Relaxed structures from a DFT study of gaseous AsEt2; name: diethylarsenic

They can include metastable forms and fragments. An ion may have rearranged or come apart. Learned potentials proposed many of the starting structures.

The neutral form of AsEt2 (1 As, 4 C and 10 H atoms, doublet), relaxed in ωB97X-D3(BJ):
15
pbc="F F F"
As -0.042 0.932 0.262
C -1.41 -0.413 2.45
C -0.706 -0.701 1.126
H -0.731 0.08 3.164
H -1.777 -1.339 2.922
H -2.275 0.254 2.305
H -1.385 -1.206 0.417
H 0.152 -1.379 1.272
C 1.383 1.038 -2.274
C 0.735 0.048 -1.309
H 0.649 1.773 -2.644
H 2.192 1.602 -1.784
H 1.814 0.527 -3.15
H -0.068 -0.523 -1.807
H 1.469 -0.694 -0.951

The cation of AsEt2 (1 As, 4 C and 10 H atoms, charge +1, singlet), relaxed in ωB97X-D3(BJ):
15
pbc="F F F"
As 1.196 -0.104 0.508
C 0.71 1.155 -1.336
C 0.954 1.738 0.065
H 0.868 -0.001 -1.404
H -0.328 1.258 -1.679
H 1.449 1.483 -2.08
H 0.079 2.229 0.504
H 1.862 2.343 0.145
C -0.974 -2.026 0.532
C -0.627 -0.588 0.917
H -0.256 -2.747 0.954
H -1.971 -2.287 0.913
H -0.989 -2.158 -0.561
H -1.323 0.157 0.503
H -0.649 -0.451 2.018

The anion of AsEt2 (1 As, 4 C and 10 H atoms, charge -1, singlet), relaxed in ωB97X-D3(BJ):
15
pbc="F F F"
As 1.279 0.888 0.934
C -0.811 1.512 -1.123
C 0.644 1.069 -0.955
H -0.984 2.469 -0.603
H -1.502 0.776 -0.675
H -1.106 1.633 -2.186
H 1.316 1.816 -1.415
H 0.811 0.129 -1.513
C 0.234 -1.913 0.702
C 0.038 -0.594 1.454
H 1.272 -2.269 0.816
H -0.451 -2.714 1.049
H 0.06 -1.78 -0.38
H 0.213 -0.752 2.533
H -1.015 -0.27 1.363
